Relaxed structures from a DFT study of In on Si's site at the C core of the basal 90° Shockley partial in SiC (P63mc)

They can include metastable forms and reference structures, such as a clean host or a free molecule. Learned potentials proposed many of the starting structures, and made any amorphous part.

The defect in the dipole's cell (C448InSi447, charge -1), relaxed in r2SCAN:
896
Lattice="19.5527 -20.1928 -1.5565 17.7566 20.1928 1.5522 0 0 12.3107" pbc="T T T"
C 8.877 -5.521 -0.058
Si 8.944 -2.412 -0.148
C 17.58 -17.965 -0.013
Si 19.371 -17.342 -0.008
C 19.455 -15.449 -0.01
Si 15.94 -14.795 -0.011
Si 21.245 -14.824 -0.011
C 15.971 -12.906 -0.011
C 21.284 -12.921 -0.013
Si 14.206 -12.276 -0.011
Si 19.513 -12.288 -0.012
Si 24.853 -12.308 -0.02
C 14.205 -10.405 -0.012
C 19.521 -10.396 -0.012
C 24.865 -10.395 -0.014
Si 12.429 -9.793 -0.014
Si 17.743 -9.766 -0.011
Si 23.084 -9.754 -0.012
Si 28.433 -9.756 -0.016
C 12.411 -7.922 -0.019
C 17.722 -7.876 -0.01
C 23.076 -7.844 -0.01
C 28.442 -7.826 -0.009
Si 8.878 -7.363 -0.033
Si 14.169 -7.281 -0.013
Si 19.489 -7.241 -0.01
Si 24.858 -7.196 -0.009
Si 30.235 -7.201 -0.017
C 14.127 -5.406 -0.011
C 19.438 -5.352 -0.008
C 24.83 -5.284 -0.004
C 30.261 -5.284 -0.021
Si 10.633 -4.909 -0.009
Si 5.407 -4.816 -0.019
Si 15.871 -4.747 -0.01
Si 21.202 -4.706 -0.01
Si 32.082 -4.687 -0.012
Si 26.619 -4.616 0.03
C 10.621 -3.096 0.017
C 5.484 -2.931 -0.016
C 15.771 -2.857 -0.004
C 21.091 -2.812 -0.012
C 32.164 -2.781 -0.016
Si 3.788 -2.239 0.013
Si 13.978 -2.249 -0.005
Si 19.27 -2.197 -0.006
Si 24.643 -2.116 0.011
Si 30.376 -2.106 -0.029
C 13.777 -0.362 0.012
C 19.073 -0.312 0.001
C 36.01 -0.303 -0.005
C 26.566 -2.683 0.091
C 4.049 -0.347 0.073
Si 5.93 0.24 0.124
Si 11.962 0.218 0.103
Si 27.172 0.537 0.37
Si 9.382 0.195 1.239
C 8.049 -3.05 1.386
Si 25.082 0.534 1.402
C 8.962 2.098 1.424
C 20.231 -17.98 1.534
C 22.119 -15.465 1.53
C 16.807 -15.433 1.527
Si 23.92 -14.851 1.522
Si 18.586 -14.808 1.528
C 13.327 -12.885 1.528
C 18.624 -12.913 1.527
C 23.953 -12.937 1.521
Si 16.857 -12.282 1.527
Si 22.179 -12.295 1.525
C 11.549 -10.416 1.527
C 16.86 -10.399 1.527
C 22.191 -10.394 1.527
C 27.54 -10.403 1.522
Si 9.772 -9.813 1.525
Si 15.084 -9.776 1.526
Si 20.408 -9.762 1.528
Si 25.76 -9.752 1.524
C 9.763 -7.952 1.513
C 15.063 -7.895 1.525
C 20.392 -7.862 1.529
C 25.762 -7.829 1.529
Si 11.53 -7.333 1.528
Si 16.823 -7.255 1.528
Si 22.167 -7.225 1.529
Si 27.549 -7.185 1.534
C 6.248 -5.467 1.52
C 11.508 -5.479 1.534
C 16.772 -5.372 1.529
C 22.12 -5.331 1.53
C 27.557 -5.265 1.546
Si 8.021 -4.892 1.467
Si 13.236 -4.786 1.527
Si 18.525 -4.725 1.529
Si 23.892 -4.675 1.533
Si 29.385 -4.653 1.532
C 2.885 -2.872 1.544
C 13.159 -2.895 1.538
C 18.413 -2.833 1.531
C 23.778 -2.781 1.535
C 29.456 -2.757 1.533
Si 6.361 -2.365 1.534
Si 11.379 -2.312 1.529
Si 16.606 -2.215 1.536
Si 21.941 -2.175 1.532
Si 33.118 -2.172 1.527
C 21.701 -0.293 1.53
C 33.361 -0.28 1.501
Si 19.902 0.328 1.54
Si 35.162 0.337 1.525
Si 29.928 0.395 1.524
C 14.382 2.181 1.545
C 19.728 2.221 1.539
C 24.913 2.385 1.55
Si 5.183 2.796 1.545
Si 10.751 2.759 1.513
Si 16.152 2.821 1.541
Si 21.47 2.865 1.538
Si 31.859 2.894 1.544
C 5.247 4.699 1.536
C 10.684 4.668 1.53
C 16.068 4.715 1.539
C 21.398 4.749 1.544
C 31.922 4.779 1.543
Si 7.056 5.31 1.509
Si 12.468 5.318 1.535
Si 17.837 5.355 1.54
Si 28.427 5.456 1.548
C 7.076 7.235 1.527
C 12.443 7.233 1.538
C 17.798 7.252 1.542
C 23.119 7.28 1.547
C 28.426 7.319 1.543
Si 10.654 7.863 1.538
Si 16.012 7.871 1.541
Si 21.341 7.885 1.544
Si 26.651 7.912 1.548
C 10.659 9.782 1.542
C 16.007 9.768 1.543
C 21.328 9.763 1.542
C 26.643 9.771 1.539
Si 14.23 10.406 1.543
Si 19.558 10.396 1.543
Si 24.865 10.377 1.541
C 24.861 12.241 1.537
C 14.252 12.313 1.546
C 19.571 12.286 1.545
Si 16.041 12.932 1.547
Si 21.346 12.897 1.543
C 16.096 14.826 1.55
C 21.386 14.778 1.544
Si 27.663 -2.092 1.607
C 11.137 -0.418 1.631
C 1.341 -0.317 1.552
C 16.394 -0.33 1.553
Si 3.15 0.302 1.569
Si 14.564 0.286 1.572
C 3.351 2.194 1.552
C 30.085 2.288 1.558
Si 26.664 2.989 1.601
C 26.666 4.844 1.573
Si 23.147 5.402 1.55
Si 17.892 15.451 1.55
C 18.003 17.347 1.556
Si 16.257 17.996 1.553
C 28.158 -0.239 1.737
C 6.73 -0.53 1.76
C 8.248 -0.534 2.487
Si 8.797 -2.365 2.917
Si 8.882 -7.349 3.048
C 8.875 -5.494 3.025
Si 24.685 -2.119 3.043
C 24.417 -0.237 2.999
C 30.822 -0.248 3.014
Si 22.561 0.36 3.047
Si 7.942 2.723 2.974
C 7.952 4.649 3.027
C 17.575 -17.964 3.066
Si 19.368 -17.341 3.07
C 19.453 -15.448 3.068
Si 15.951 -14.782 3.067
Si 21.242 -14.822 3.067
C 15.978 -12.899 3.067
C 21.282 -12.92 3.065
Si 14.209 -12.279 3.068
Si 19.511 -12.288 3.066
Si 24.855 -12.31 3.058
C 14.208 -10.408 3.066
C 19.52 -10.396 3.066
C 24.866 -10.396 3.063
Si 12.433 -9.8 3.065
Si 17.741 -9.766 3.066
Si 23.085 -9.755 3.065
Si 28.433 -9.755 3.064
C 12.42 -7.936 3.06
C 17.72 -7.875 3.066
C 23.077 -7.844 3.067
C 28.442 -7.825 3.073
Si 14.172 -7.284 3.062
Si 19.488 -7.241 3.067
Si 24.859 -7.198 3.067
Si 30.235 -7.202 3.075
C 14.131 -5.408 3.062
C 19.435 -5.353 3.068
C 24.833 -5.288 3.068
C 30.263 -5.285 3.083
Si 5.405 -4.822 3.069
Si 10.614 -4.84 3.05
Si 15.871 -4.745 3.068
Si 21.199 -4.708 3.068
Si 32.089 -4.694 3.074
Si 26.622 -4.619 3.075
C 5.485 -2.945 3.08
C 10.565 -2.95 3.058
C 15.769 -2.853 3.073
C 21.082 -2.816 3.068
C 32.184 -2.8 3.079
C 26.574 -2.687 3.078
Si 3.78 -2.249 3.084
Si 13.973 -2.245 3.081
Si 19.262 -2.198 3.07
Si 30.414 -2.11 3.069
C 3.964 -0.351 3.113
C 13.701 -0.363 3.134
C 19.052 -0.315 3.068
C 36 -0.301 3.076
Si 5.759 0.237 3.149
Si 0.504 0.321 3.095
Si 17.247 0.311 3.08
Si 32.565 0.361 3.052
C 6.065 2.131 3.069
C 11.661 2.127 3.086
C 17.072 2.206 3.077
C 22.358 2.246 3.079
C 32.712 2.255 3.077
C 27.528 2.376 3.148
Si 2.488 2.83 3.094
Si 13.452 2.783 3.086
Si 18.825 2.843 3.075
Si 24.072 2.928 3.1
Si 34.487 2.871 3.077
Si 29.278 2.998 3.093
C 13.377 4.686 3.077
C 18.742 4.731 3.078
C 24.032 4.799 3.1
C 29.301 4.849 3.082
Si 9.759 5.284 3.064
Si 15.156 5.336 3.079
Si 20.5 5.373 3.081
Si 25.783 5.442 3.107
Si 31.071 5.435 3.082
C 9.757 7.217 3.074
C 15.122 7.242 3.08
C 20.463 7.261 3.082
C 25.77 7.307 3.091
Si 7.978 7.867 3.069
Si 13.332 7.863 3.08
Si 18.683 7.878 3.08
Si 23.993 7.9 3.086
Si 29.311 7.916 3.082
C 13.333 9.773 3.082
C 18.672 9.765 3.081
C 23.982 9.765 3.081
Si 11.554 10.426 3.08
Si 16.899 10.4 3.082
Si 22.21 10.387 3.081
C 16.919 12.299 3.084
C 22.213 12.265 3.081
C 11.57 12.35 3.084
Si 18.699 12.918 3.084
Si 23.987 12.861 3.076
Si 13.368 12.955 3.084
C 18.752 14.808 3.088
C 13.412 14.855 3.085
Si 20.538 15.426 3.086
Si 15.223 15.469 3.088
C 15.328 17.368 3.089
Si 18.91 17.98 3.096
Si 11.81 0.221 3.197
Si 27.878 0.564 3.443
Si 8.322 0.209 4.282
C 8.045 -3.02 4.502
Si 29.971 0.54 4.472
C 8.79 2.083 4.502
C 20.23 -17.978 4.608
Si 22.038 -17.359 4.612
C 22.119 -15.463 4.604
C 16.805 -15.435 4.606
Si 18.585 -14.809 4.608
Si 23.921 -14.849 4.598
C 13.324 -12.892 4.607
C 18.623 -12.913 4.606
C 23.953 -12.936 4.597
Si 16.857 -12.281 4.607
Si 22.179 -12.295 4.602
C 11.55 -10.416 4.604
C 16.86 -10.399 4.606
C 22.191 -10.394 4.604
C 27.537 -10.401 4.599
Si 9.773 -9.814 4.6
Si 15.084 -9.775 4.605
Si 20.409 -9.761 4.605
Si 25.76 -9.75 4.602
C 9.765 -7.954 4.586
C 15.062 -7.893 4.603
C 20.393 -7.86 4.605
C 25.76 -7.826 4.607
Si 11.529 -7.33 4.589
Si 16.823 -7.255 4.605
Si 22.17 -7.222 4.606
Si 27.544 -7.175 4.612
C 6.252 -5.469 4.6
C 11.508 -5.472 4.579
C 16.771 -5.372 4.606
C 22.127 -5.325 4.606
C 27.535 -5.241 4.625
Si 8.017 -4.876 4.559
Si 13.245 -4.798 4.602
Si 18.525 -4.726 4.607
Si 23.904 -4.668 4.605
Si 29.339 -4.602 4.609
C 2.887 -2.866 4.625
C 13.18 -2.92 4.609
C 18.413 -2.834 4.609
C 23.812 -2.766 4.597
C 29.338 -2.628 4.605
Si 11.409 -2.366 4.62
Si 6.371 -2.303 4.614
Si 16.61 -2.216 4.613
Si 21.952 -2.173 4.599
Si 33.129 -2.173 4.609
C 1.357 -0.317 4.643
C 16.414 -0.33 4.617
C 21.702 -0.293 4.575
C 33.361 -0.281 4.607
Si 14.598 0.287 4.635
Si 19.9 0.328 4.595
Si 35.16 0.338 4.618
Si 25.122 0.386 4.599
C 3.366 2.189 4.636
C 14.4 2.183 4.618
C 19.724 2.22 4.612
C 24.96 2.284 4.631
C 30.143 2.39 4.621
Si 10.683 2.687 4.6
Si 5.203 2.781 4.63
Si 16.161 2.824 4.617
Si 21.463 2.864 4.615
Si 31.893 2.936 4.618
C 10.651 4.629 4.607
C 5.254 4.689 4.616
C 16.073 4.717 4.617
C 21.395 4.75 4.619
C 26.664 4.831 4.649
C 31.942 4.807 4.619
Si 7.063 5.298 4.588
Si 12.451 5.298 4.614
Si 17.84 5.356 4.618
Si 23.141 5.414 4.626
Si 28.427 5.445 4.631
C 7.078 7.228 4.604
C 12.435 7.223 4.616
C 17.8 7.253 4.619
C 23.115 7.288 4.624
C 28.426 7.312 4.623
Si 10.652 7.864 4.611
Si 16.013 7.872 4.618
Si 21.339 7.888 4.621
Si 26.651 7.91 4.627
C 10.659 9.783 4.616
C 16.008 9.769 4.62
C 21.326 9.765 4.62
C 26.643 9.768 4.617
Si 14.23 10.409 4.619
Si 19.556 10.396 4.621
Si 24.867 10.38 4.618
C 24.864 12.248 4.614
C 14.252 12.316 4.622
C 19.569 12.286 4.623
Si 16.041 12.933 4.623
Si 21.345 12.896 4.621
C 16.095 14.827 4.626
C 21.384 14.776 4.624
Si 17.892 15.452 4.627
C 18.002 17.35 4.634
Si 16.253 17.996 4.631
Si 27.381 -2.064 4.673
C 6.579 -0.406 4.694
Si 3.178 0.298 4.67
Si 26.67 2.971 4.675
C 11.014 -0.534 4.799
C 26.897 -0.233 4.799
C 9.467 -0.568 5.465
Si 8.978 -2.392 5.963
C 17.58 -17.965 6.142
Si 19.371 -17.342 6.148
C 19.455 -15.449 6.146
Si 15.94 -14.795 6.145
Si 21.245 -14.823 6.145
C 15.971 -12.906 6.144
C 21.284 -12.921 6.143
Si 14.206 -12.276 6.144
Si 19.513 -12.288 6.144
Si 24.854 -12.309 6.136
C 14.205 -10.404 6.143
C 19.521 -10.396 6.143
C 24.865 -10.395 6.141
Si 12.429 -9.793 6.142
Si 17.743 -9.766 6.143
Si 23.084 -9.755 6.143
Si 28.433 -9.755 6.139
C 12.412 -7.922 6.137
C 17.722 -7.876 6.143
C 23.076 -7.844 6.145
C 28.442 -7.825 6.146
Si 8.881 -7.359 6.122
Si 14.17 -7.283 6.143
Si 19.489 -7.241 6.144
Si 24.857 -7.196 6.146
Si 30.235 -7.201 6.138
C 8.885 -5.515 6.094
C 14.13 -5.409 6.145
C 19.438 -5.352 6.144
C 30.261 -5.284 6.134
Si 10.642 -4.899 6.129
Si 5.408 -4.814 6.137
Si 15.873 -4.748 6.147
Si 21.202 -4.706 6.144
Si 32.082 -4.687 6.144
C 10.649 -3.082 6.13
C 5.486 -2.929 6.142
C 21.091 -2.812 6.141
C 32.164 -2.781 6.139
Si 19.27 -2.198 6.145
Si 30.376 -2.106 6.126
C 19.075 -0.313 6.142
C 24.237 -0.262 6.102
C 30.643 -0.215 6.079
Si 22.493 0.35 6.126
Si 32.498 0.372 6.125
C 11.686 2.126 6.138
C 22.348 2.245 6.149
Si 7.957 2.723 6.092
C 7.956 4.653 6.123
Si 9.755 5.305 6.136
C 9.755 7.231 6.145
Si 7.976 7.871 6.145
C 24.83 -5.284 6.151
Si 26.619 -4.616 6.185
C 15.776 -2.859 6.152
C 26.566 -2.683 6.246
Si 13.986 -2.252 6.158
Si 3.789 -2.238 6.17
Si 24.643 -2.116 6.166
C 13.793 -0.365 6.175
C 4.05 -0.346 6.23
C 36.01 -0.303 6.151
Si 11.981 0.216 6.197
Si 0.499 0.323 6.169
Si 17.262 0.31 6.153
C 6.097 2.142 6.185
C 17.073 2.205 6.157
C 32.7 2.257 6.155
C 27.517 2.353 6.227
Si 13.462 2.791 6.153
Si 18.826 2.841 6.155
Si 24.066 2.932 6.153
Si 29.27 2.946 6.175
Si 34.482 2.868 6.159
C 13.382 4.694 6.153
C 18.744 4.73 6.156
C 24.029 4.8 6.158
C 29.295 4.818 6.169
Si 15.159 5.34 6.155
Si 20.501 5.372 6.159
Si 25.783 5.44 6.181
Si 31.064 5.424 6.16
C 15.124 7.246 6.157
C 20.464 7.261 6.16
C 25.769 7.306 6.167
Si 13.334 7.866 6.153
Si 18.683 7.878 6.159
Si 23.993 7.9 6.163
Si 29.311 7.917 6.16
C 13.335 9.773 6.156
C 18.672 9.766 6.159
C 23.982 9.765 6.158
Si 11.556 10.421 6.157
Si 16.899 10.402 6.159
Si 22.21 10.387 6.159
C 11.575 12.339 6.162
C 16.918 12.301 6.162
C 22.215 12.266 6.159
Si 18.7 12.919 6.162
Si 23.989 12.861 6.154
Si 13.37 12.952 6.163
C 18.752 14.809 6.165
C 13.418 14.851 6.167
Si 20.538 15.43 6.165
Si 15.225 15.468 6.167
C 15.335 17.366 6.17
Si 18.912 17.98 6.177
Si 5.931 0.243 6.285
Si 27.172 0.537 6.526
Si 9.405 0.184 7.329
C 8.073 -3.029 7.519
Si 8.031 -4.878 7.614
C 11.094 -0.497 7.593
Si 25.081 0.533 7.558
C 8.971 2.096 7.564
C 20.231 -17.979 7.69
C 22.12 -15.465 7.685
C 16.807 -15.433 7.683
Si 23.922 -14.851 7.678
Si 18.586 -14.808 7.683
C 13.327 -12.885 7.683
C 18.624 -12.912 7.682
C 23.954 -12.937 7.677
Si 16.857 -12.281 7.682
Si 22.18 -12.295 7.681
C 11.549 -10.415 7.682
C 16.86 -10.399 7.682
C 22.191 -10.394 7.682
C 27.539 -10.401 7.677
Si 9.772 -9.811 7.68
Si 15.084 -9.776 7.682
Si 20.409 -9.762 7.683
Si 25.76 -9.751 7.68
C 9.764 -7.949 7.668
C 15.063 -7.895 7.681
C 20.392 -7.863 7.683
C 25.762 -7.828 7.684
Si 11.529 -7.326 7.682
Si 16.825 -7.259 7.682
Si 22.167 -7.225 7.684
Si 27.549 -7.184 7.689
C 6.256 -5.459 7.673
C 11.507 -5.47 7.684
C 16.776 -5.379 7.682
C 22.12 -5.331 7.685
C 27.557 -5.265 7.701
Si 13.24 -4.784 7.683
Si 18.528 -4.728 7.684
Si 23.892 -4.675 7.688
Si 29.385 -4.653 7.687
C 2.886 -2.872 7.699
C 13.168 -2.901 7.694
C 18.422 -2.836 7.684
C 23.778 -2.781 7.689
C 29.456 -2.757 7.688
Si 6.376 -2.359 7.685
Si 11.386 -2.317 7.662
Si 16.619 -2.219 7.692
Si 21.94 -2.175 7.686
Si 33.118 -2.172 7.683
C 1.342 -0.316 7.708
C 16.437 -0.332 7.689
C 21.7 -0.293 7.683
C 33.361 -0.28 7.656
Si 3.151 0.303 7.726
Si 14.615 0.277 7.727
Si 19.899 0.327 7.691
Si 35.162 0.337 7.68
Si 29.928 0.395 7.679
C 3.352 2.195 7.708
C 14.384 2.181 7.702
C 19.727 2.22 7.694
C 30.085 2.288 7.713
C 24.913 2.385 7.705
Si 5.185 2.797 7.702
Si 10.749 2.805 7.662
Si 16.15 2.822 7.697
Si 21.469 2.864 7.693
Si 31.859 2.894 7.699
C 5.249 4.699 7.692
C 10.675 4.706 7.664
C 16.072 4.719 7.695
C 21.397 4.748 7.699
C 26.666 4.844 7.729
C 31.922 4.779 7.699
Si 7.06 5.309 7.665
Si 12.469 5.332 7.69
Si 17.839 5.356 7.695
Si 23.147 5.402 7.706
Si 28.427 5.456 7.703
C 7.078 7.235 7.682
C 12.444 7.244 7.692
C 17.8 7.253 7.696
C 23.119 7.28 7.702
C 28.426 7.319 7.698
Si 10.654 7.864 7.689
Si 16.015 7.877 7.695
Si 21.342 7.886 7.699
Si 26.651 7.912 7.704
C 10.658 9.783 7.695
C 16.008 9.772 7.697
C 21.328 9.763 7.698
C 26.643 9.771 7.695
Si 14.23 10.408 7.697
Si 19.558 10.396 7.698
Si 24.866 10.379 7.696
C 24.864 12.244 7.692
C 14.252 12.314 7.701
C 19.571 12.287 7.7
Si 16.041 12.932 7.702
Si 21.347 12.898 7.698
C 16.096 14.826 7.705
C 21.387 14.779 7.7
Si 17.892 15.451 7.706
C 18.003 17.347 7.713
Si 16.256 17.996 7.709
Si 27.662 -2.092 7.762
Si 26.663 2.989 7.757
C 6.743 -0.524 7.92
C 28.158 -0.239 7.893
C 8.283 -0.526 8.634
Si 8.813 -2.358 9.065
Si 7.952 2.71 9.127
C 17.575 -17.964 9.222
Si 19.368 -17.341 9.225
C 19.453 -15.448 9.223
Si 15.951 -14.782 9.223
Si 21.243 -14.822 9.222
C 15.978 -12.898 9.222
C 21.282 -12.92 9.22
Si 14.209 -12.278 9.224
Si 19.512 -12.288 9.222
Si 24.857 -12.31 9.213
C 14.207 -10.407 9.222
C 19.52 -10.396 9.222
C 24.867 -10.396 9.219
Si 12.432 -9.797 9.22
Si 17.742 -9.767 9.222
Si 23.085 -9.755 9.221
Si 28.432 -9.754 9.219
C 12.418 -7.931 9.216
C 17.72 -7.877 9.222
C 23.076 -7.844 9.223
C 28.442 -7.825 9.229
Si 8.882 -7.343 9.202
Si 14.172 -7.282 9.219
Si 19.488 -7.242 9.223
Si 24.858 -7.197 9.223
Si 30.235 -7.202 9.23
C 8.876 -5.486 9.177
C 14.134 -5.408 9.22
C 19.436 -5.354 9.224
C 24.832 -5.288 9.224
C 30.263 -5.285 9.239
Si 5.409 -4.819 9.222
Si 10.616 -4.83 9.205
Si 15.882 -4.755 9.224
Si 21.199 -4.708 9.224
Si 32.088 -4.694 9.23
Si 26.622 -4.619 9.23
C 5.493 -2.943 9.23
C 10.574 -2.941 9.213
C 15.796 -2.88 9.23
C 21.085 -2.817 9.224
C 32.183 -2.8 9.234
C 26.573 -2.687 9.233
Si 14.013 -2.26 9.235
Si 3.786 -2.248 9.238
Si 19.267 -2.201 9.227
Si 24.684 -2.12 9.198
Si 30.414 -2.11 9.225
C 19.059 -0.317 9.225
C 36 -0.301 9.231
C 24.414 -0.238 9.155
C 30.821 -0.248 9.17
Si 17.257 0.308 9.236
Si 22.557 0.359 9.202
Si 32.565 0.361 9.208
C 6.069 2.132 9.224
C 17.072 2.204 9.233
C 22.356 2.245 9.234
C 32.712 2.255 9.232
C 11.645 2.366 9.225
Si 2.489 2.831 9.249
Si 13.445 2.827 9.234
Si 18.823 2.842 9.231
Si 34.486 2.871 9.232
Si 29.278 2.998 9.248
C 7.957 4.644 9.183
C 13.398 4.728 9.231
C 18.743 4.731 9.234
C 29.301 4.849 9.238
Si 9.759 5.297 9.217
Si 15.165 5.355 9.234
Si 20.5 5.372 9.236
Si 31.071 5.435 9.237
C 9.757 7.226 9.229
C 15.13 7.257 9.235
C 20.464 7.262 9.237
C 25.77 7.307 9.246
Si 7.978 7.87 9.224
Si 13.336 7.87 9.235
Si 18.683 7.879 9.236
Si 23.993 7.901 9.241
Si 29.311 7.916 9.238
C 13.333 9.777 9.237
C 18.672 9.766 9.237
C 23.982 9.766 9.236
Si 11.553 10.426 9.236
Si 16.899 10.402 9.237
Si 22.211 10.389 9.236
C 16.919 12.301 9.24
C 22.216 12.268 9.236
C 11.569 12.35 9.24
Si 18.7 12.919 9.24
Si 23.99 12.866 9.23
Si 13.367 12.955 9.239
C 18.753 14.809 9.243
C 13.412 14.855 9.241
Si 20.539 15.427 9.242
Si 15.223 15.469 9.243
C 15.328 17.368 9.245
C 13.92 -0.427 9.269
C 3.97 -0.35 9.267
Si 5.767 0.24 9.305
Si 0.504 0.322 9.25
C 27.528 2.375 9.303
Si 24.071 2.928 9.255
C 24.032 4.799 9.255
Si 25.783 5.442 9.262
Si 18.911 17.98 9.252
In 11.818 0.233 9.414
Si 27.878 0.563 9.598
Si 8.348 0.201 10.477
Si 29.971 0.54 10.627
C 9.764 -7.952 10.741
Si 11.527 -7.325 10.745
C 11.502 -5.465 10.74
Si 8.019 -4.873 10.714
C 8.052 -3.014 10.659
C 21.7 -0.294 10.733
C 8.802 2.081 10.666
Si 10.686 2.741 10.748
Si 7.067 5.295 10.744
C 20.23 -17.978 10.763
Si 22.039 -17.359 10.767
C 22.119 -15.463 10.759
C 16.805 -15.435 10.762
Si 18.585 -14.809 10.763
Si 23.921 -14.849 10.752
C 13.323 -12.892 10.762
C 18.623 -12.913 10.761
C 23.953 -12.936 10.752
Si 16.857 -12.281 10.762
Si 22.179 -12.295 10.758
C 11.55 -10.415 10.759
C 16.86 -10.399 10.762
C 22.191 -10.394 10.759
C 27.537 -10.401 10.755
Si 9.773 -9.812 10.754
Si 15.084 -9.775 10.76
Si 20.409 -9.761 10.76
Si 25.76 -9.75 10.758
C 15.062 -7.893 10.76
C 20.393 -7.861 10.761
C 25.76 -7.826 10.762
Si 16.824 -7.258 10.763
Si 22.169 -7.222 10.762
Si 27.544 -7.175 10.768
C 6.254 -5.468 10.755
C 16.775 -5.378 10.766
C 22.127 -5.325 10.763
C 27.535 -5.241 10.78
Si 13.24 -4.791 10.758
Si 18.527 -4.728 10.764
Si 23.903 -4.668 10.761
Si 29.339 -4.602 10.764
C 2.889 -2.866 10.778
C 13.168 -2.911 10.765
C 18.42 -2.837 10.768
C 23.812 -2.766 10.753
C 29.338 -2.628 10.76
Si 11.381 -2.378 10.816
Si 6.375 -2.3 10.767
Si 16.619 -2.218 10.77
Si 21.952 -2.173 10.756
Si 33.129 -2.173 10.765
Si 27.381 -2.064 10.828
C 6.584 -0.404 10.844
C 1.358 -0.317 10.797
C 16.447 -0.331 10.792
C 33.361 -0.281 10.762
Si 3.18 0.297 10.824
Si 14.632 0.279 10.783
Si 19.897 0.326 10.755
Si 35.16 0.338 10.773
Si 25.121 0.386 10.754
C 3.367 2.189 10.791
C 14.395 2.183 10.767
C 19.722 2.22 10.769
C 24.96 2.283 10.787
C 30.143 2.39 10.776
Si 5.206 2.781 10.784
Si 16.156 2.824 10.77
Si 21.462 2.864 10.77
Si 31.893 2.936 10.773
Si 26.67 2.971 10.83
C 5.257 4.689 10.772
C 10.644 4.67 10.781
C 16.075 4.72 10.772
C 21.395 4.75 10.775
C 26.664 4.831 10.804
C 31.942 4.808 10.774
Si 12.454 5.313 10.768
Si 17.841 5.357 10.774
Si 23.14 5.414 10.782
Si 28.427 5.445 10.786
C 7.081 7.227 10.76
C 12.437 7.233 10.772
C 17.802 7.254 10.775
C 23.115 7.288 10.779
C 28.426 7.312 10.779
Si 10.652 7.864 10.77
Si 16.017 7.877 10.775
Si 21.339 7.889 10.776
Si 26.651 7.911 10.782
C 10.657 9.783 10.774
C 16.009 9.772 10.777
C 21.327 9.765 10.775
C 26.643 9.769 10.772
Si 14.231 10.41 10.776
Si 19.557 10.397 10.776
Si 24.868 10.382 10.773
C 14.252 12.317 10.778
C 19.57 12.287 10.778
C 24.866 12.25 10.769
Si 16.041 12.933 10.779
Si 21.346 12.897 10.776
C 16.095 14.828 10.781
C 21.387 14.777 10.778
Si 17.892 15.452 10.783
C 18.002 17.35 10.789
Si 16.253 17.996 10.786
C 26.896 -0.233 10.954
C 10.909 -0.625 11.191
C 9.418 -0.589 11.764
C 30.643 -0.215 12.234
Si 7.958 2.722 12.25
C 24.237 -0.262 12.258
Si 0.499 0.323 12.324
Si 17.259 0.311 12.324
Si 22.493 0.35 12.283
Si 32.498 0.372 12.28
C 6.098 2.14 12.341
C 11.684 2.128 12.295
C 17.071 2.206 12.315
C 22.348 2.245 12.305
C 32.7 2.257 12.311
Si 13.46 2.791 12.299
Si 18.825 2.841 12.311
Si 24.066 2.932 12.309
Si 29.27 2.946 12.331
Si 34.482 2.868 12.314
C 7.957 4.651 12.284
C 13.381 4.694 12.306
C 18.743 4.73 12.313
C 24.029 4.801 12.313
C 29.295 4.818 12.324
Si 9.755 5.305 12.306
Si 15.158 5.34 12.308
Si 20.501 5.372 12.315
Si 25.783 5.44 12.336
Si 31.064 5.424 12.315
C 9.755 7.231 12.312
C 15.124 7.245 12.311
C 20.464 7.261 12.315
C 25.769 7.306 12.322
Si 7.976 7.871 12.303
Si 13.334 7.866 12.31
Si 18.683 7.878 12.314
Si 23.993 7.9 12.318
Si 29.311 7.917 12.315
C 13.335 9.773 12.313
C 18.672 9.766 12.315
C 23.982 9.765 12.312
Si 11.556 10.421 12.313
Si 16.899 10.402 12.316
Si 22.21 10.388 12.314
C 11.575 12.338 12.318
C 16.919 12.301 12.318
C 22.215 12.266 12.314
Si 18.7 12.919 12.317
Si 23.99 12.862 12.309
Si 13.37 12.952 12.319
C 18.753 14.81 12.32
C 13.418 14.851 12.323
Si 20.539 15.43 12.32
Si 15.226 15.468 12.322
C 15.335 17.366 12.325
Si 18.913 17.98 12.331
C 27.517 2.353 12.382
